Relaxed structures from a DFT study of an adlayer of CO on Si-terminated TaSi2(10-12)

They can include metastable forms and reference structures, such as a clean host or a free molecule. Learned potentials proposed many of the starting structures, and made any amorphous part.

A slab (C6O6Si60Ta27), relaxed in rev-vdW-DF2 with the first 45 atoms held:
99
Lattice="14.3049 0 0 -4.6427 10.6756 0 0 0 25" pbc="T T F"
Si 10.787 1.638 6
Si 6.519 2.264 6.038
Si -0.298 5.197 6
Si 9.74 5.822 6.038
Si 2.923 8.755 6
Si -1.344 9.381 6.038
Si 13.721 0.529 6.488
Si 2.636 4.087 6.488
Si 5.857 7.646 6.488
Ta 8.317 0.564 6.88
Si 4.068 1.101 6.86
Ta 11.538 4.123 6.88
Si 7.289 4.66 6.86
Ta 0.454 7.681 6.88
Si 10.509 8.218 6.86
Ta 0.257 3.004 7.31
Ta 3.478 6.563 7.31
Ta 6.698 10.121 7.31
Ta 1.67 0.107 7.74
Ta 4.891 3.665 7.74
Ta 8.112 7.224 7.74
Si 9.069 3.049 7.759
Si -2.015 6.607 7.759
Si 1.205 10.166 7.759
Si 12.182 1.921 8.132
Si 1.098 5.48 8.132
Si 4.319 9.038 8.132
Si 6.761 2.045 8.581
Si 2.493 2.671 8.62
Si 9.981 5.604 8.581
Si 5.714 6.229 8.62
Si -1.103 9.162 8.581
Si 8.935 9.788 8.62
Si 9.695 0.936 9.069
Si -1.389 4.494 9.069
Si 1.831 8.053 9.069
Si 0.042 1.508 9.442
Si 3.263 5.067 9.442
Si 6.483 8.625 9.442
Ta 4.291 0.971 9.461
Ta 7.512 4.53 9.461
Ta 10.733 8.088 9.461
Ta 10.536 3.411 9.891
Ta -0.548 6.97 9.891
Ta 2.672 10.528 9.891
Ta 11.95 0.507 10.315
Si 5.053 3.471 10.328
Ta 0.853 4.067 10.305
Si 8.261 7.017 10.32
Ta 4.072 7.634 10.305
Si -2.829 10.569 10.304
Si 8.167 2.317 10.732
Si 11.406 5.878 10.721
Si 0.313 9.444 10.723
Si 2.7 2.44 11.18
Si 12.78 3.085 11.185
Si 5.902 6.024 11.249
Si 1.678 6.646 11.178
Si 9.153 9.57 11.233
Si 4.913 10.162 11.173
Si 8.954 4.886 11.625
Si 5.676 1.411 11.691
Si -2.184 8.496 11.668
Ta 0.28 1.402 12.033
Ta 3.476 4.934 11.995
Ta 6.732 8.533 12.016
Si 10.416 1.939 12.15
Si -0.649 5.428 12.172
Si 2.551 9.031 12.242
Ta 3.31 0.256 12.395
Ta 6.508 3.845 12.549
Ta 9.758 7.373 12.499
Ta 7.947 0.876 12.932
Ta 11.153 4.443 12.947
Ta 0.049 7.995 12.932
Si 12.142 0.293 12.976
Si 1.173 3.775 12.957
Si 4.044 7.264 13.006
Si 3.986 2.666 13.246
Si 7.418 6.242 13.207
Si -3.685 9.85 13.186
Si -2.206 6.866 13.497
Si 0.939 10.474 13.525
Si 12.789 2.59 13.584
Si 8.847 3.328 13.561
Si 1.679 6.093 13.582
Si 5.23 10.027 13.691
C 5.425 8.161 13.846
O 6.682 7.627 14.14
C 6.069 4.001 14.606
C 9.503 7.585 14.577
C 7.855 1.124 15.023
C 11.236 4.75 15.043
C 0.184 8.248 15.035
O 5.866 4.121 15.742
O 9.374 7.684 15.728
O 7.799 1.249 16.173
O 11.263 4.904 16.189
O 0.245 8.366 16.183

A slab (C6O6Si60Ta27), relaxed in rev-vdW-DF2 with the first 45 atoms held:
99
Lattice="14.3049 0 0 -4.6427 10.6756 0 0 0 25" pbc="T T F"
Si 10.787 1.638 6
Si 6.519 2.264 6.038
Si -0.298 5.197 6
Si 9.74 5.822 6.038
Si 2.923 8.755 6
Si -1.344 9.381 6.038
Si 13.721 0.529 6.488
Si 2.636 4.087 6.488
Si 5.857 7.646 6.488
Ta 8.317 0.564 6.88
Si 4.068 1.101 6.86
Ta 11.538 4.123 6.88
Si 7.289 4.66 6.86
Ta 0.454 7.681 6.88
Si 10.509 8.218 6.86
Ta 0.257 3.004 7.31
Ta 3.478 6.563 7.31
Ta 6.698 10.121 7.31
Ta 1.67 0.107 7.74
Ta 4.891 3.665 7.74
Ta 8.112 7.224 7.74
Si 9.069 3.049 7.759
Si -2.015 6.607 7.759
Si 1.205 10.166 7.759
Si 12.182 1.921 8.132
Si 1.098 5.48 8.132
Si 4.319 9.038 8.132
Si 6.761 2.045 8.581
Si 2.493 2.671 8.62
Si 9.981 5.604 8.581
Si 5.714 6.229 8.62
Si -1.103 9.162 8.581
Si 8.935 9.788 8.62
Si 9.695 0.936 9.069
Si -1.389 4.494 9.069
Si 1.831 8.053 9.069
Si 0.042 1.508 9.442
Si 3.263 5.067 9.442
Si 6.483 8.625 9.442
Ta 4.291 0.971 9.461
Ta 7.512 4.53 9.461
Ta 10.733 8.088 9.461
Ta 10.536 3.411 9.891
Ta -0.548 6.97 9.891
Ta 2.672 10.528 9.891
Ta 11.937 0.512 10.292
Si 5.046 3.464 10.339
Ta 0.851 4.055 10.344
Si 8.276 7.02 10.331
Ta 4.084 7.621 10.309
Si -2.826 10.57 10.33
Si 8.182 2.334 10.719
Si 11.389 5.883 10.726
Si 0.312 9.435 10.725
Si 2.74 2.433 11.159
Si 12.763 3.071 11.183
Si 5.967 6.03 11.189
Si 1.707 6.627 11.174
Si 9.136 9.53 11.168
Si 4.907 10.205 11.181
Si 5.679 1.372 11.663
Si 8.893 4.953 11.696
Si -2.205 8.494 11.7
Ta 0.239 1.369 11.998
Ta 6.726 8.532 12.008
Ta 3.576 4.915 12.09
Si -0.701 5.47 12.121
Si 10.408 1.89 12.193
Si 2.582 8.981 12.178
Ta 3.303 0.194 12.508
Ta 6.537 3.835 12.489
Ta 9.747 7.375 12.543
Si 12.203 0.239 12.934
Ta 7.929 0.892 12.935
Ta 11.159 4.43 12.938
Ta 0.086 7.956 12.915
Si 4.393 7.33 12.958
Si 1.059 3.714 13.095
Si -3.869 9.838 13.193
Si 7.299 6.288 13.25
Si 1.607 5.988 13.539
Si -2.203 6.86 13.534
Si 1.006 10.406 13.503
Si 3.064 2.544 13.554
Si 12.796 2.551 13.576
Si 8.864 3.339 13.557
Si 4.882 9.644 13.572
C 4.53 3.818 13.679
O 5.59 3.6 14.374
C 9.486 7.425 14.642
C -1.61 10.574 14.581
C 7.881 1.186 15.033
C 11.308 4.684 15.035
C 0.367 8.143 15
O -1.744 10.45 15.729
O 9.356 7.464 15.793
O 0.508 8.229 16.146
O 7.834 1.332 16.178
O 11.374 4.808 16.183

A slab (C9O9Si60Ta27), relaxed in rev-vdW-DF2 with the first 45 atoms held:
105
Lattice="14.3049 0 0 -4.6427 10.6756 0 0 0 25" pbc="T T F"
Si 10.787 1.638 6
Si 6.519 2.264 6.038
Si -0.298 5.197 6
Si 9.74 5.822 6.038
Si 2.923 8.755 6
Si -1.344 9.381 6.038
Si 13.721 0.529 6.488
Si 2.636 4.087 6.488
Si 5.857 7.646 6.488
Ta 8.317 0.564 6.88
Si 4.068 1.101 6.86
Ta 11.538 4.123 6.88
Si 7.289 4.66 6.86
Ta 0.454 7.681 6.88
Si 10.509 8.218 6.86
Ta 0.257 3.004 7.31
Ta 3.478 6.563 7.31
Ta 6.698 10.121 7.31
Ta 1.67 0.107 7.74
Ta 4.891 3.665 7.74
Ta 8.112 7.224 7.74
Si 9.069 3.049 7.759
Si -2.015 6.607 7.759
Si 1.205 10.166 7.759
Si 12.182 1.921 8.132
Si 1.098 5.48 8.132
Si 4.319 9.038 8.132
Si 6.761 2.045 8.581
Si 2.493 2.671 8.62
Si 9.981 5.604 8.581
Si 5.714 6.229 8.62
Si -1.103 9.162 8.581
Si 8.935 9.788 8.62
Si 9.695 0.936 9.069
Si -1.389 4.494 9.069
Si 1.831 8.053 9.069
Si 0.042 1.508 9.442
Si 3.263 5.067 9.442
Si 6.483 8.625 9.442
Ta 4.291 0.971 9.461
Ta 7.512 4.53 9.461
Ta 10.733 8.088 9.461
Ta 10.536 3.411 9.891
Ta -0.548 6.97 9.891
Ta 2.672 10.528 9.891
Ta 11.944 0.504 10.303
Si 5.039 3.454 10.318
Ta 0.85 4.068 10.303
Si 8.261 7.019 10.331
Ta 4.086 7.618 10.309
Si -2.815 10.589 10.337
Si 11.386 5.877 10.748
Si 0.318 9.421 10.723
Si 8.181 2.319 10.751
Si 2.701 2.474 11.226
Si 12.753 3.061 11.18
Si 5.951 6.013 11.238
Si 1.688 6.616 11.174
Si 9.189 9.582 11.219
Si 4.895 10.173 11.178
Si 5.758 1.312 11.626
Si 8.921 4.939 11.692
Si -2.195 8.495 11.693
Ta 0.269 1.42 11.924
Ta 6.705 8.512 11.921
Ta 3.494 4.955 11.999
Si 10.466 1.88 12.21
Si -0.68 5.485 12.206
Si 2.576 9.037 12.223
Ta 6.525 3.803 12.506
Ta 3.225 0.305 12.591
Ta 9.652 7.402 12.573
Si 12.066 0.139 12.931
Ta 0.048 7.987 12.929
Ta 7.971 0.842 12.957
Si 0.85 3.747 12.965
Ta 11.161 4.405 12.958
Si 4.143 7.299 12.966
Si 4.211 2.687 13.183
Si 7.133 6.415 13.389
Si -3.93 9.975 13.411
Si 8.865 3.28 13.52
Si -2.298 6.885 13.547
Si 0.945 10.454 13.562
Si 1.964 6.431 13.713
C 13.647 0.62 13.838
Si -1.218 2.806 13.754
C 5.761 7.756 13.835
Si 5.312 9.959 13.753
C 2.212 4.578 13.855
O 3.479 4.065 14.133
C 2.588 0.857 14.516
C 6.258 3.962 14.588
C 9.154 7.709 14.599
O 13.381 1.568 14.898
O 5.567 8.713 14.902
C 7.996 1.062 15.05
C 11.192 4.675 15.047
C -0.064 8.293 15.016
O 2.293 1.192 15.59
O 6.132 4.021 15.74
O 8.917 7.88 15.723
O 7.998 1.173 16.202
O 11.196 4.809 16.198
O -0.13 8.448 16.161

A slab (C9O9Si60Ta27), relaxed in rev-vdW-DF2 with the first 45 atoms held:
105
Lattice="14.3049 0 0 -4.6427 10.6756 0 0 0 25" pbc="T T F"
Si 10.787 1.638 6
Si 6.519 2.264 6.038
Si -0.298 5.197 6
Si 9.74 5.822 6.038
Si 2.923 8.755 6
Si -1.344 9.381 6.038
Si 13.721 0.529 6.488
Si 2.636 4.087 6.488
Si 5.857 7.646 6.488
Ta 8.317 0.564 6.88
Si 4.068 1.101 6.86
Ta 11.538 4.123 6.88
Si 7.289 4.66 6.86
Ta 0.454 7.681 6.88
Si 10.509 8.218 6.86
Ta 0.257 3.004 7.31
Ta 3.478 6.563 7.31
Ta 6.698 10.121 7.31
Ta 1.67 0.107 7.74
Ta 4.891 3.665 7.74
Ta 8.112 7.224 7.74
Si 9.069 3.049 7.759
Si -2.015 6.607 7.759
Si 1.205 10.166 7.759
Si 12.182 1.921 8.132
Si 1.098 5.48 8.132
Si 4.319 9.038 8.132
Si 6.761 2.045 8.581
Si 2.493 2.671 8.62
Si 9.981 5.604 8.581
Si 5.714 6.229 8.62
Si -1.103 9.162 8.581
Si 8.935 9.788 8.62
Si 9.695 0.936 9.069
Si -1.389 4.494 9.069
Si 1.831 8.053 9.069
Si 0.042 1.508 9.442
Si 3.263 5.067 9.442
Si 6.483 8.625 9.442
Ta 4.291 0.971 9.461
Ta 7.512 4.53 9.461
Ta 10.733 8.088 9.461
Ta 10.536 3.411 9.891
Ta -0.548 6.97 9.891
Ta 2.672 10.528 9.891
Ta 11.949 0.498 10.307
Si 5.041 3.461 10.32
Ta 0.852 4.068 10.301
Si 8.258 7.013 10.314
Ta 4.073 7.629 10.306
Si -2.817 10.591 10.334
Si 8.19 2.309 10.727
Si 11.398 5.877 10.74
Si 0.312 9.42 10.714
Si 2.7 2.474 11.231
Si 12.756 3.055 11.174
Si 1.686 6.616 11.171
Si 9.175 9.578 11.242
Si 4.91 10.167 11.167
Si 5.897 6.026 11.252
Si 5.741 1.311 11.616
Si 8.99 4.88 11.624
Si -2.179 8.503 11.681
Ta 0.266 1.412 11.92
Ta 3.493 4.963 12.017
Ta 6.71 8.503 12
Si 10.466 1.9 12.197
Si -0.662 5.467 12.18
Si 2.534 9.063 12.197
Ta 6.538 3.818 12.51
Ta 9.735 7.367 12.505
Ta 3.213 0.307 12.593
Ta 7.937 0.866 12.928
Ta 0.039 7.99 12.929
Si 12.012 0.155 12.962
Si 0.852 3.725 12.956
Ta 11.185 4.403 12.956
Si 4.023 7.318 12.994
Si 4.216 2.686 13.195
Si 7.42 6.253 13.16
Si -3.94 9.986 13.406
Si 8.872 3.297 13.537
Si -2.246 6.854 13.52
Si 0.925 10.47 13.57
Si -1.208 2.789 13.748
Si 1.902 6.407 13.732
Si 5.198 9.989 13.714
C 13.615 0.615 13.84
C 2.192 4.566 13.86
C 5.415 8.136 13.851
O 3.465 4.064 14.129
O 6.675 7.606 14.136
C 2.599 0.834 14.533
C 6.215 4.158 14.554
C 9.445 7.561 14.58
O 13.387 1.569 14.91
C 7.859 1.166 15.014
C 11.234 4.662 15.044
C -0.071 8.328 15.01
O 2.315 1.153 15.615
O 6.063 4.341 15.691
O 9.307 7.633 15.73
O 7.805 1.322 16.16
O 11.247 4.789 16.196
O -0.141 8.492 16.154

A slab (C12O12Si60Ta27), relaxed in rev-vdW-DF2 with the first 45 atoms held:
111
Lattice="14.3049 0 0 -4.6427 10.6756 0 0 0 25" pbc="T T F"
Si 10.787 1.638 6
Si 6.519 2.264 6.038
Si -0.298 5.197 6
Si 9.74 5.822 6.038
Si 2.923 8.755 6
Si -1.344 9.381 6.038
Si 13.721 0.529 6.488
Si 2.636 4.087 6.488
Si 5.857 7.646 6.488
Ta 8.317 0.564 6.88
Si 4.068 1.101 6.86
Ta 11.538 4.123 6.88
Si 7.289 4.66 6.86
Ta 0.454 7.681 6.88
Si 10.509 8.218 6.86
Ta 0.257 3.004 7.31
Ta 3.478 6.563 7.31
Ta 6.698 10.121 7.31
Ta 1.67 0.107 7.74
Ta 4.891 3.665 7.74
Ta 8.112 7.224 7.74
Si 9.069 3.049 7.759
Si -2.015 6.607 7.759
Si 1.205 10.166 7.759
Si 12.182 1.921 8.132
Si 1.098 5.48 8.132
Si 4.319 9.038 8.132
Si 6.761 2.045 8.581
Si 2.493 2.671 8.62
Si 9.981 5.604 8.581
Si 5.714 6.229 8.62
Si -1.103 9.162 8.581
Si 8.935 9.788 8.62
Si 9.695 0.936 9.069
Si -1.389 4.494 9.069
Si 1.831 8.053 9.069
Si 0.042 1.508 9.442
Si 3.263 5.067 9.442
Si 6.483 8.625 9.442
Ta 4.291 0.971 9.461
Ta 7.512 4.53 9.461
Ta 10.733 8.088 9.461
Ta 10.536 3.411 9.891
Ta -0.548 6.97 9.891
Ta 2.672 10.528 9.891
Ta 11.942 0.514 10.332
Si 5.039 3.451 10.331
Ta 0.86 4.067 10.312
Si 8.265 7.029 10.345
Si -2.804 10.578 10.342
Ta 4.09 7.629 10.362
Si 8.163 2.312 10.722
Si 11.383 5.887 10.711
Si 0.303 9.428 10.726
Si 1.703 6.547 11.085
Si 2.704 2.395 11.193
Si 12.776 3.079 11.216
Si 5.939 5.995 11.25
Si 9.182 9.542 11.182
Si 4.912 10.212 11.185
Si 5.716 1.311 11.64
Si 8.896 4.904 11.649
Si -2.18 8.453 11.659
Si 10.382 1.875 12.124
Si -0.696 5.477 12.107
Ta 6.757 8.563 12.098
Si 2.547 9.041 12.097
Ta 0.267 1.408 12.154
Ta 3.458 4.886 12.174
Ta 6.536 3.743 12.492
Ta 9.746 7.331 12.54
Ta 3.317 0.192 12.565
Si 12.27 0.308 12.914
Ta 7.922 0.85 12.943
Si 1.132 3.909 12.895
Ta 11.132 4.446 12.879
Ta 0.056 8.008 12.94
Si 4.192 2.547 13.164
Si 4.523 7.196 13.175
Si -3.742 9.724 13.203
Si 7.308 6.213 13.272
Si 8.877 3.287 13.501
Si 2.121 6.742 13.456
Si -2.209 6.829 13.532
Si 4.723 9.535 13.541
Si 1.02 10.407 13.555
Si 12.915 2.843 13.815
C 7.292 8.889 14.105
C 0.768 1.478 14.179
C 3.454 4.572 14.259
C -0.06 4.078 14.543
C 11.927 1.375 14.616
C 6.318 3.6 14.58
C 5.881 6.484 14.588
C 9.631 7.164 14.644
C 3.221 0.02 14.666
C 8.154 1.074 15.048
C 11.276 4.507 14.974
C 0.229 8.093 15.054
O 0.933 1.53 15.336
O 7.457 8.99 15.261
O 3.404 4.501 15.424
O 0.135 4.733 15.523
O 11.375 1.105 15.635
O 6.231 3.532 15.735
O 5.721 6.503 15.762
O 9.586 7.09 15.798
O -1.442 10.619 15.821
O 11.349 4.51 16.13
O 8.23 1.173 16.194
O 0.313 8.118 16.204

A slab (C12O12Si60Ta27), relaxed in rev-vdW-DF2 with the first 45 atoms held:
111
Lattice="14.3049 0 0 -4.6427 10.6756 0 0 0 25" pbc="T T F"
Si 10.787 1.638 6
Si 6.519 2.264 6.038
Si -0.298 5.197 6
Si 9.74 5.822 6.038
Si 2.923 8.755 6
Si -1.344 9.381 6.038
Si 13.721 0.529 6.488
Si 2.636 4.087 6.488
Si 5.857 7.646 6.488
Ta 8.317 0.564 6.88
Si 4.068 1.101 6.86
Ta 11.538 4.123 6.88
Si 7.289 4.66 6.86
Ta 0.454 7.681 6.88
Si 10.509 8.218 6.86
Ta 0.257 3.004 7.31
Ta 3.478 6.563 7.31
Ta 6.698 10.121 7.31
Ta 1.67 0.107 7.74
Ta 4.891 3.665 7.74
Ta 8.112 7.224 7.74
Si 9.069 3.049 7.759
Si -2.015 6.607 7.759
Si 1.205 10.166 7.759
Si 12.182 1.921 8.132
Si 1.098 5.48 8.132
Si 4.319 9.038 8.132
Si 6.761 2.045 8.581
Si 2.493 2.671 8.62
Si 9.981 5.604 8.581
Si 5.714 6.229 8.62
Si -1.103 9.162 8.581
Si 8.935 9.788 8.62
Si 9.695 0.936 9.069
Si -1.389 4.494 9.069
Si 1.831 8.053 9.069
Si 0.042 1.508 9.442
Si 3.263 5.067 9.442
Si 6.483 8.625 9.442
Ta 4.291 0.971 9.461
Ta 7.512 4.53 9.461
Ta 10.733 8.088 9.461
Ta 10.536 3.411 9.891
Ta -0.548 6.97 9.891
Ta 2.672 10.528 9.891
Ta 11.946 0.526 10.342
Si 5.052 3.46 10.348
Ta 0.859 4.059 10.325
Si 8.269 7.007 10.333
Ta 4.083 7.643 10.328
Si -2.807 10.592 10.326
Si 8.153 2.323 10.704
Si 11.389 5.87 10.731
Si 0.304 9.442 10.725
Si 1.709 6.643 11.131
Si 2.72 2.42 11.18
Si 12.762 3.086 11.159
Si 5.943 5.981 11.18
Si 9.131 9.542 11.207
Si 4.909 10.152 11.156
Si -2.139 8.459 11.625
Si 5.66 1.346 11.657
Si 8.942 4.887 11.662
Ta 0.241 1.407 12.034
Si 10.351 1.884 12.079
Ta 6.734 8.499 12.146
Si 2.509 9.035 12.144
Ta 3.509 5.022 12.24
Si -0.683 5.4 12.159
Ta 6.547 3.766 12.544
Ta 9.783 7.324 12.51
Ta 3.271 0.256 12.558
Ta 7.899 0.904 12.89
Si 1.204 3.987 12.941
Ta 11.195 4.391 12.938
Si 4.402 7.489 12.922
Ta 0.078 8.012 12.918
Si 12.111 0.346 12.983
Si 4.099 2.658 13.206
Si 7.382 6.148 13.164
Si -3.739 9.808 13.214
Si 8.912 3.272 13.546
Si -2.183 6.862 13.491
Si 5.168 10.074 13.649
Si 0.971 10.454 13.551
Si 1.709 6.263 13.686
C 0.439 2.506 13.816
Si 12.727 2.504 13.768
C 4.175 5.277 14.217
C 7.094 8.416 14.21
C 3.078 0.498 14.637
C 6.434 3.52 14.638
C 9.642 7.103 14.59
C 4.226 8.653 14.633
C 9.937 10.031 14.939
C 8.124 0.942 14.982
O -0.31 2.583 14.975
C 11.533 4.632 14.996
C 0.023 8.329 14.997
O 4.406 5.389 15.358
C 1.46 5.646 15.447
O 7.167 8.427 15.377
O 9.594 6.993 15.746
O 3.713 8.412 15.675
O 2.96 0.617 15.787
O 6.399 3.413 15.791
O 9.597 10.146 16.031
O 8.23 0.939 16.136
O 11.719 4.734 16.136
O -0.024 8.463 16.147
O 1.205 5.433 16.543

A slab (C12O12Si60Ta27), relaxed in rev-vdW-DF2 with the first 45 atoms held:
111
Lattice="14.3049 0 0 -4.6427 10.6756 0 0 0 25" pbc="T T F"
Si 10.787 1.638 6
Si 6.519 2.264 6.038
Si -0.298 5.197 6
Si 9.74 5.822 6.038
Si 2.923 8.755 6
Si -1.344 9.381 6.038
Si 13.721 0.529 6.488
Si 2.636 4.087 6.488
Si 5.857 7.646 6.488
Ta 8.317 0.564 6.88
Si 4.068 1.101 6.86
Ta 11.538 4.123 6.88
Si 7.289 4.66 6.86
Ta 0.454 7.681 6.88
Si 10.509 8.218 6.86
Ta 0.257 3.004 7.31
Ta 3.478 6.563 7.31
Ta 6.698 10.121 7.31
Ta 1.67 0.107 7.74
Ta 4.891 3.665 7.74
Ta 8.112 7.224 7.74
Si 9.069 3.049 7.759
Si -2.015 6.607 7.759
Si 1.205 10.166 7.759
Si 12.182 1.921 8.132
Si 1.098 5.48 8.132
Si 4.319 9.038 8.132
Si 6.761 2.045 8.581
Si 2.493 2.671 8.62
Si 9.981 5.604 8.581
Si 5.714 6.229 8.62
Si -1.103 9.162 8.581
Si 8.935 9.788 8.62
Si 9.695 0.936 9.069
Si -1.389 4.494 9.069
Si 1.831 8.053 9.069
Si 0.042 1.508 9.442
Si 3.263 5.067 9.442
Si 6.483 8.625 9.442
Ta 4.291 0.971 9.461
Ta 7.512 4.53 9.461
Ta 10.733 8.088 9.461
Ta 10.536 3.411 9.891
Ta -0.548 6.97 9.891
Ta 2.672 10.528 9.891
Ta 11.942 0.518 10.318
Si 5.046 3.461 10.341
Ta 0.86 4.064 10.306
Si 8.264 7.01 10.329
Ta 4.07 7.625 10.315
Si -2.803 10.582 10.346
Si 8.168 2.322 10.716
Si 11.384 5.878 10.7
Si 0.304 9.428 10.723
Si 12.781 3.036 11.133
Si 4.922 10.181 11.129
Si 2.72 2.417 11.197
Si 5.923 5.953 11.162
Si 1.69 6.626 11.195
Si 9.124 9.524 11.189
Si 8.895 4.902 11.65
Si 5.68 1.347 11.655
Si -2.146 8.423 11.657
Si 10.414 1.899 12.142
Si -0.692 5.484 12.118
Si 2.547 8.992 12.13
Ta 0.295 1.4 12.176
Ta 3.494 4.957 12.181
Ta 6.709 8.532 12.184
Ta 3.327 0.211 12.549
Ta 9.764 7.307 12.493
Ta 6.532 3.77 12.551
Si 12.242 0.336 12.942
Ta 7.936 0.891 12.9
Si 1.075 3.865 12.899
Ta 11.149 4.463 12.893
Si 4.432 7.372 12.907
Ta 0.074 7.997 12.949
Si 4.116 2.625 13.205
Si 7.28 6.175 13.178
Si -3.697 9.751 13.215
Si 8.891 3.291 13.513
Si 1.049 10.407 13.512
Si 12.958 2.876 13.647
Si 1.549 6.081 13.618
Si -2.211 6.882 13.582
Si 4.979 9.854 13.633
C 0.865 1.677 14.177
C 3.944 5.128 14.235
C 7.186 8.663 14.231
C 9.495 6.904 14.536
C 3.359 0.224 14.648
C 6.427 3.618 14.652
C 4.148 8.48 14.702
C 12.233 1.478 14.771
C 8.174 1.006 14.997
C 11.366 4.519 14.987
C -3.996 9.624 15.044
C 0.239 8.214 15.064
O 1.064 1.802 15.325
O 4.095 5.21 15.387
O 7.338 8.717 15.387
O 9.382 6.712 15.678
O 3.64 8.183 15.725
O 3.383 0.233 15.81
O 6.398 3.548 15.808
O 11.94 1.129 15.859
O 8.274 1.036 16.149
O 11.469 4.515 16.14
O 0.3 8.307 16.212
O 10.164 9.463 16.171

A slab (C12O12Si60Ta27), relaxed in rev-vdW-DF2 with the first 45 atoms held:
111
Lattice="14.3049 0 0 -4.6427 10.6756 0 0 0 25" pbc="T T F"
Si 10.787 1.638 6
Si 6.519 2.264 6.038
Si -0.298 5.197 6
Si 9.74 5.822 6.038
Si 2.923 8.755 6
Si -1.344 9.381 6.038
Si 13.721 0.529 6.488
Si 2.636 4.087 6.488
Si 5.857 7.646 6.488
Ta 8.317 0.564 6.88
Si 4.068 1.101 6.86
Ta 11.538 4.123 6.88
Si 7.289 4.66 6.86
Ta 0.454 7.681 6.88
Si 10.509 8.218 6.86
Ta 0.257 3.004 7.31
Ta 3.478 6.563 7.31
Ta 6.698 10.121 7.31
Ta 1.67 0.107 7.74
Ta 4.891 3.665 7.74
Ta 8.112 7.224 7.74
Si 9.069 3.049 7.759
Si -2.015 6.607 7.759
Si 1.205 10.166 7.759
Si 12.182 1.921 8.132
Si 1.098 5.48 8.132
Si 4.319 9.038 8.132
Si 6.761 2.045 8.581
Si 2.493 2.671 8.62
Si 9.981 5.604 8.581
Si 5.714 6.229 8.62
Si -1.103 9.162 8.581
Si 8.935 9.788 8.62
Si 9.695 0.936 9.069
Si -1.389 4.494 9.069
Si 1.831 8.053 9.069
Si 0.042 1.508 9.442
Si 3.263 5.067 9.442
Si 6.483 8.625 9.442
Ta 4.291 0.971 9.461
Ta 7.512 4.53 9.461
Ta 10.733 8.088 9.461
Ta 10.536 3.411 9.891
Ta -0.548 6.97 9.891
Ta 2.672 10.528 9.891
Ta 11.942 0.517 10.31
Si 5.045 3.462 10.344
Ta 0.866 4.06 10.302
Si 8.266 7.008 10.331
Ta 4.071 7.626 10.315
Si -2.809 10.584 10.35
Si 8.163 2.323 10.708
Si 11.388 5.875 10.715
Si 0.302 9.431 10.723
Si 12.802 3.061 11.114
Si 4.915 10.155 11.129
Si 2.725 2.418 11.189
Si 5.926 5.953 11.171
Si 1.684 6.631 11.22
Si 9.12 9.524 11.197
Si 5.677 1.349 11.656
Si 8.911 4.898 11.656
Si -2.144 8.431 11.651
Si 10.396 1.887 12.123
Si -0.682 5.458 12.13
Si 2.537 8.992 12.128
Ta 0.27 1.419 12.236
Ta 3.505 4.967 12.163
Ta 6.713 8.501 12.169
Ta 9.769 7.309 12.501
Ta 3.315 0.22 12.55
Ta 6.536 3.766 12.554
Si 12.177 0.293 12.907
Ta 7.934 0.895 12.89
Si 1.138 3.84 12.875
Ta 11.168 4.432 12.909
Si 4.422 7.396 12.908
Ta 0.071 7.995 12.945
Si 4.104 2.637 13.203
Si 7.306 6.158 13.18
Si -3.702 9.758 13.225
Si 8.891 3.29 13.525
Si 1.043 10.406 13.506
Si 12.724 2.597 13.639
Si -2.202 6.878 13.559
Si 5.058 9.929 13.63
Si 1.48 6.015 13.658
C 0.863 1.789 14.214
C 3.935 5.184 14.217
C 7.153 8.557 14.225
C 9.518 6.932 14.549
C 3.34 0.236 14.65
C 6.404 3.607 14.654
C 4.176 8.535 14.667
C 8.155 0.986 14.986
C 11.447 4.612 14.985
C -4.044 9.673 15.044
C 0.24 8.218 15.058
C 12.357 1.662 15.232
O 1.096 1.929 15.357
O 4.094 5.272 15.368
O 7.279 8.612 15.386
O 9.415 6.748 15.693
O 3.674 8.268 15.702
O 3.359 0.244 15.812
O 6.363 3.534 15.81
O 8.26 1.011 16.139
O 11.593 4.664 16.135
O 0.299 8.316 16.206
O 10.086 9.548 16.173
O 12.202 1.252 16.297
